Relaxed structures from a DFT study of perovskite BaTiO3 with 2 Y for Ba and 1 Ba vacancy in 8 formula units; lowest arrangement found, stress-free

They can include metastable forms, forms that only their symmetry keeps from distorting, and reference structures, such as a clean host or a free molecule. Many lattices were held, and may come from another functional. Learned potentials proposed many of the starting structures, and made any amorphous part.

A crystal, started in the perovskite structure (Ba5Ti8Y2O24), loosely relaxed in PBEsol with the lattice free:
{"group": "Pmm2", "cell": {"a": 7.595, "b": 7.633, "c": 8.867}, "sites": [["Ba", "1a", 0, 0, 0.0056], ["Ba", "1b", 0, 0.5, 0.0071], ["Ba", "1b", 0, 0.5, 0.5321], ["Ba", "1c", 0.5, 0, 0.5073], ["Ba", "1d", 0.5, 0.5, 0.0321], ["O", "2e", 0.249, 0, 0.719], ["O", "2e", 0.2546, 0, 0.2202], ["O", "2f", 0.2366, 0.5, 0.7685], ["O", "2f", 0.2457, 0.5, 0.2442], ["O", "2g", 0, 0.2332, 0.7482], ["O", "2g", 0, 0.2503, 0.2082], ["O", "2h", 0.5, 0.2342, 0.2444], ["O", "2h", 0.5, 0.2568, 0.7106], ["O", "4i", 0.2031, 0.2167, 0.4717], ["O", "4i", 0.2904, 0.2197, 0.9711], ["Ti", "4i", 0.2402, 0.248, 0.2767], ["Ti", "4i", 0.2655, 0.2486, 0.7718], ["Y", "1a", 0, 0, 0.5745], ["Y", "1c", 0.5, 0, 0.0739]]}

A crystal, started in the perovskite structure (Ba5Ti8Y2O24), loosely relaxed in PBEsol with the lattice free:
{"group": "P4mm", "cell": {"a": 7.601, "c": 9.011}, "sites": [["Ba", "1b", 0.5, 0.5, 0.5213], ["Ba", "2c", 0, 0.5, 0.0189], ["Ba", "2c", 0, 0.5, 0.5158], ["O", "4d", 0.2177, 0.2177, 0.9673], ["O", "4d", 0.2206, 0.2206, 0.4704], ["O", "4e", 0, 0.2417, 0.2149], ["O", "4e", 0, 0.2418, 0.716], ["O", "4f", 0.2398, 0.5, 0.2648], ["O", "4f", 0.2431, 0.5, 0.7379], ["Ti", "4d", 0.2478, 0.2478, 0.2753], ["Ti", "4d", 0.2479, 0.2479, 0.7749], ["Y", "1a", 0, 0, 0.0637], ["Y", "1a", 0, 0, 0.5678]]}

A crystal, started in the perovskite structure (Ba5Ti8Y2O24), relaxed in PBEsol with the lattice free:
{"group": "P4mm", "cell": {"a": 7.695, "c": 8.46}, "sites": [["Ba", "1b", 0.5, 0.5, 0.4938], ["Ba", "2c", 0, 0.5, 0.4945], ["Ba", "2c", 0, 0.5, 0.9911], ["O", "4d", 0.215, 0.215, 0.5197], ["O", "4d", 0.2906, 0.2906, 0.0163], ["O", "4e", 0, 0.2463, 0.2487], ["O", "4e", 0, 0.2591, 0.7775], ["O", "4f", 0.2467, 0.5, 0.2793], ["O", "4f", 0.2583, 0.5, 0.7456], ["Ti", "4d", 0.2368, 0.2368, 0.7321], ["Ti", "4d", 0.257, 0.257, 0.223], ["Y", "1a", 0, 0, 0.4054], ["Y", "1b", 0.5, 0.5, 0.9147]]}

A crystal, started in the perovskite structure (Ba5Ti8Y2O24), relaxed in r2SCAN+rVV10 with the lattice free:
{"group": "P4mm", "cell": {"a": 7.721, "c": 8.458}, "sites": [["Ba", "1b", 0.5, 0.5, 0.4944], ["Ba", "2c", 0, 0.5, 0.4953], ["Ba", "2c", 0, 0.5, 0.9925], ["O", "4d", 0.2158, 0.2158, 0.5203], ["O", "4d", 0.2891, 0.2891, 0.0153], ["O", "4e", 0, 0.246, 0.2486], ["O", "4e", 0, 0.2581, 0.7772], ["O", "4f", 0.2467, 0.5, 0.2767], ["O", "4f", 0.258, 0.5, 0.7461], ["Ti", "4d", 0.2365, 0.2365, 0.7334], ["Ti", "4d", 0.2565, 0.2565, 0.2223], ["Y", "1a", 0, 0, 0.4083], ["Y", "1b", 0.5, 0.5, 0.9167]]}

A crystal, started in the perovskite structure (Ba5Ti8Y2O24), relaxed in LDA with the lattice free:
{"group": "P4mm", "cell": {"a": 7.666, "c": 8.193}, "sites": [["Ba", "1b", 0.5, 0.5, 0.494], ["Ba", "2c", 0, 0.5, 0.4978], ["Ba", "2c", 0, 0.5, 0.9951], ["O", "4d", 0.2174, 0.2174, 0.5153], ["O", "4d", 0.2876, 0.2876, 0.0111], ["O", "4e", 0, 0.2453, 0.2484], ["O", "4e", 0, 0.2594, 0.7761], ["O", "4f", 0.2461, 0.5, 0.276], ["O", "4f", 0.2588, 0.5, 0.7456], ["Ti", "4d", 0.2381, 0.2381, 0.7367], ["Ti", "4d", 0.2551, 0.2551, 0.2261], ["Y", "1a", 0, 0, 0.4124], ["Y", "1b", 0.5, 0.5, 0.9211]]}
